Relaxed structures: Im-3m Li(110) on Cmce Ga(100)

8 cells of Li(110) on 2 of Ga(100), with [3-31] along [010]; the film is strained by +1.9% and −2.5% in the plane and −0.2% along its normal. The learned potential PET-MAD placed the film on the substrate, for up to three pairs of terminations. DFT then relaxed up to 6 Å on each side of the interface, with the rest of the substrate held and the rest of the film rigid, and the same atoms of each slab alone.

The interface (Ga48Li40), relaxed in r2SCAN+rVV10:
88
Lattice="0 7.5639 0 -8.9656 0 0 0 0 35.84" pbc="T T F"
Ga -4.702 2.523 6.549
Ga -0.219 2.523 6.549
Ga -6.945 1.249 6.555
Ga -2.462 1.249 6.555
Ga -8.743 5.031 6.556
Ga -4.26 5.031 6.556
Ga -6.504 6.302 6.555
Ga -2.021 6.302 6.555
Ga -8.514 1.16 8.806
Ga -4.031 1.16 8.806
Ga -6.273 2.622 8.802
Ga -1.79 2.622 8.802
Ga -7.171 4.936 8.812
Ga -2.688 4.936 8.812
Ga -4.927 6.408 8.802
Ga -0.445 6.408 8.802
Ga -7.102 1.179 11.024
Ga -2.619 1.179 11.024
Ga -4.86 2.603 11.024
Ga -0.377 2.603 11.024
Ga -8.588 4.961 11.024
Ga -4.105 4.961 11.024
Ga -6.347 6.385 11.024
Ga -1.864 6.385 11.024
Ga -8.606 1.182 13.192
Ga -4.131 1.185 13.225
Ga -6.351 2.6 13.217
Ga -1.903 2.597 13.197
Ga -7.062 4.966 13.198
Ga -2.615 4.963 13.218
Ga -4.834 6.379 13.224
Ga -0.359 6.381 13.191
Ga -0.427 2.624 15.331
Ga -8.538 4.939 15.33
Ga -7.124 1.153 15.361
Ga -2.68 1.175 15.414
Ga -4.912 2.621 15.448
Ga -4.053 4.941 15.449
Ga -6.286 6.387 15.414
Ga -1.842 6.409 15.358
Ga -8.601 1.212 17.482
Ga -0.363 6.356 17.476
Ga -1.76 2.67 17.581
Ga -7.207 4.893 17.582
Ga -3.999 1.224 17.7
Ga -6.327 2.458 17.689
Ga -2.637 5.109 17.692
Ga -4.966 6.336 17.698
Li -1.552 0.583 19.292
Li -7.407 6.979 19.283
Li -8.19 2.605 19.627
Li -0.768 4.959 19.614
Li -3.174 3.134 19.651
Li -5.789 4.429 19.655
Li -5.357 1.216 19.874
Li -3.619 6.356 19.88
Li -8.891 0.097 21.994
Li -3.305 0.986 22.132
Li -1.108 2.899 22.088
Li -7.819 4.793 22.067
Li -5.625 6.695 22.148
Li -6.693 2.049 22.236
Li -2.13 5.722 22.229
Li -4.412 3.88 22.265
Li -1.622 0.59 24.613
Li -4.984 1.535 24.613
Li -8.346 2.481 24.613
Li -2.742 3.426 24.613
Li -6.105 4.372 24.613
Li -0.501 5.317 24.613
Li -3.863 6.263 24.613
Li -7.225 7.208 24.613
Li -8.91 0.109 27.023
Li -3.307 1.054 27.023
Li -6.669 2 27.023
Li -1.065 2.945 27.023
Li -4.427 3.891 27.023
Li -7.789 4.836 27.023
Li -2.186 5.782 27.023
Li -5.548 6.727 27.023
Li -1.629 0.592 29.38
Li -4.991 1.538 29.38
Li -8.353 2.483 29.38
Li -2.749 3.429 29.38
Li -6.112 4.374 29.38
Li -0.508 5.319 29.38
Li -3.87 6.265 29.38
Li -7.232 7.21 29.38

The strained slab of Im-3m Li(110) alone (Li40), relaxed in r2SCAN+rVV10:
40
Lattice="0 7.5639 0 -8.9656 0 0 0 0 23.04" pbc="T T F"
Li -1.621 0.6 6.756
Li -4.983 1.546 6.756
Li -8.345 2.491 6.756
Li -2.742 3.437 6.756
Li -6.104 4.382 6.756
Li -0.5 5.328 6.756
Li -3.862 6.273 6.756
Li -7.224 7.219 6.756
Li -8.901 0.119 9.111
Li -3.298 1.065 9.111
Li -6.66 2.01 9.111
Li -1.056 2.956 9.111
Li -4.418 3.901 9.111
Li -7.78 4.847 9.111
Li -2.177 5.792 9.111
Li -5.539 6.738 9.111
Li -1.614 0.597 11.517
Li -4.976 1.543 11.517
Li -8.338 2.488 11.517
Li -2.735 3.434 11.517
Li -6.097 4.379 11.517
Li -0.493 5.325 11.517
Li -3.855 6.27 11.517
Li -7.217 7.216 11.517
Li -8.902 0.116 13.928
Li -3.299 1.062 13.928
Li -6.661 2.007 13.928
Li -1.057 2.953 13.928
Li -4.419 3.898 13.928
Li -7.781 4.844 13.928
Li -2.178 5.789 13.928
Li -5.54 6.735 13.928
Li -1.621 0.6 16.284
Li -4.983 1.545 16.284
Li -8.345 2.491 16.284
Li -2.741 3.436 16.284
Li -6.103 4.381 16.284
Li -0.5 5.327 16.284
Li -3.862 6.272 16.284
Li -7.224 7.218 16.284
